Relaxed structures: Al0.6875Ga0.3125As0.5625P0.4375/AlP on GaP(110)

Each layer is strained to the substrate's lattice, and an alloy is one quasirandom cell.

Bulk Al0.6875Ga0.3125As0.5625P0.4375, strained in its (110) plane (11 Al, 9 As, 5 Ga and 7 P atoms), relaxed in r2SCAN+rVV10:
32
Lattice="7.6863 0 0 0 10.87 0 0 0 8.0022" pbc="T T T"
Al 3.853 0.047 1.048
Al 7.676 0.004 1
As 1.944 4.087 1.015
As 5.744 4.082 1.012
Al 3.846 5.554 0.999
As 1.936 9.464 1.014
As 5.75 9.455 1.015
Ga 7.684 5.497 1.05
P 3.853 1.33 3.023
As 7.678 1.332 3.024
Al 1.969 2.702 3.005
P 3.851 6.788 3.026
P 7.68 6.79 3.025
Al 5.763 8.129 3.048
Al 5.719 2.741 3.05
Al 1.924 8.12 3.055
As 1.936 4.078 4.987
P 5.75 4.087 4.989
Ga 7.648 5.444 4.956
Ga 3.882 5.487 5.002
P 1.935 9.473 4.988
P 5.751 9.475 4.983
Al 0 10.796 4.999
Al 3.843 10.84 4.954
Ga 1.968 8.164 6.949
As 3.849 1.324 6.981
As 7.68 1.329 6.977
Al 1.923 2.752 6.998
Ga 5.763 2.785 6.951
P 3.851 6.79 6.976
As 7.676 6.79 6.983
Al 5.715 8.184 6.952

A superlattice of the two layers (54 Al, 18 As, 10 Ga and 46 P atoms), relaxed in r2SCAN:
128
Lattice="7.6863 0 0 0 10.87 0 0 0 31.5065" pbc="T T T"
Al 7.683 0.042 0.97
Al 3.847 0.073 1.017
As 1.935 4.077 1.008
As 5.751 4.073 1.033
Al 3.845 5.539 1.03
Ga 7.684 5.512 1.037
As 1.93 9.483 1.029
As 5.757 9.481 1.009
P 3.854 1.336 3.013
As 7.676 1.338 3.021
Al 1.966 2.709 3.009
P 3.85 6.804 3.036
P 7.679 6.805 3.017
Al 5.763 8.152 3.048
Al 5.721 2.75 3.072
Al 1.923 8.139 3.067
As 1.936 4.089 4.99
P 5.749 4.101 5.003
Ga 3.881 5.503 5.013
Ga 7.647 5.458 4.952
P 1.935 9.486 5
P 5.75 9.487 4.991
Al 0 10.806 5
Al 3.842 10.852 4.951
As 3.848 1.336 6.98
As 7.68 1.339 6.981
Al 1.922 2.763 7.004
Ga 5.762 2.795 6.96
P 3.851 6.803 6.987
As 7.675 6.801 6.983
Ga 1.966 8.177 6.959
Al 5.715 8.196 6.96
Al 7.676 0.017 9.01
As 1.943 4.095 9.028
As 5.744 4.092 9.025
Al 3.846 5.563 9.009
As 1.935 9.479 9.026
As 5.749 9.469 9.027
Al 3.852 0.06 9.051
Ga 7.683 5.508 9.053
P 3.853 1.341 11.026
As 7.678 1.342 11.036
Al 1.969 2.714 11.023
P 3.85 6.802 11.03
P 7.68 6.805 11.023
Al 5.719 2.75 11.063
Al 1.925 8.133 11.065
Al 5.762 8.144 11.063
Ga 7.648 5.459 12.949
As 1.937 4.087 13.013
P 5.749 4.098 13.003
Ga 3.881 5.507 13.007
P 1.936 9.481 13.006
P 5.75 9.482 13.007
Al 0 10.806 13.012
Al 3.842 10.851 12.955
As 3.848 1.329 14.981
As 7.681 1.332 14.998
Al 1.923 2.763 15.038
Ga 5.763 2.795 14.971
P 3.854 6.797 14.989
As 7.674 6.794 14.982
Ga 1.965 8.181 14.979
Al 5.72 8.207 14.994
Al 3.846 5.45 16.945
P 1.931 4.081 16.983
P 5.757 4.078 16.952
Al 7.685 5.417 16.989
P 1.928 9.489 16.957
P 5.759 9.487 16.978
Al 3.847 10.845 17.003
Al 7.683 10.835 17.002
P 0.001 1.348 18.912
P 3.843 1.348 18.918
Al 1.925 2.711 18.909
Al 5.762 2.711 18.888
P 0.001 6.778 18.916
P 3.843 6.777 18.899
Al 1.923 8.14 18.895
Al 5.764 8.135 18.908
P 1.921 4.061 20.846
P 5.766 4.06 20.832
Al 0 5.426 20.85
Al 3.843 5.424 20.838
P 1.921 9.497 20.834
P 5.766 9.497 20.841
Al 0 10.864 20.847
Al 3.844 10.862 20.85
P 0 1.345 22.783
P 3.844 1.344 22.787
Al 1.922 2.709 22.782
Al 5.765 2.711 22.775
P 0 6.779 22.786
P 3.844 6.778 22.776
Al 1.922 8.145 22.775
Al 5.765 8.145 22.778
P 1.922 4.064 24.715
P 5.764 4.063 24.714
Al 0 5.429 24.725
Al 3.843 5.43 24.718
P 1.922 9.495 24.714
P 5.764 9.495 24.715
Al 0 10.86 24.718
Al 3.844 10.861 24.724
Al 1.922 2.708 26.648
P 0 1.345 26.652
P 3.844 1.343 26.663
Al 5.765 2.71 26.652
P 0 6.779 26.667
P 3.844 6.778 26.661
Al 1.922 8.145 26.653
Al 5.765 8.144 26.652
P 1.921 4.064 28.578
P 5.766 4.063 28.587
Al 0 5.425 28.607
Al 3.843 5.421 28.599
P 1.921 9.5 28.587
P 5.766 9.5 28.583
Al 0 10.862 28.589
Al 3.843 10.861 28.604
P 0.001 1.353 30.519
P 3.843 1.352 30.539
Al 1.922 2.709 30.501
Al 5.764 2.708 30.516
P 0.001 6.78 30.543
P 3.842 6.783 30.53
Al 1.922 8.135 30.51
Al 5.765 8.129 30.5
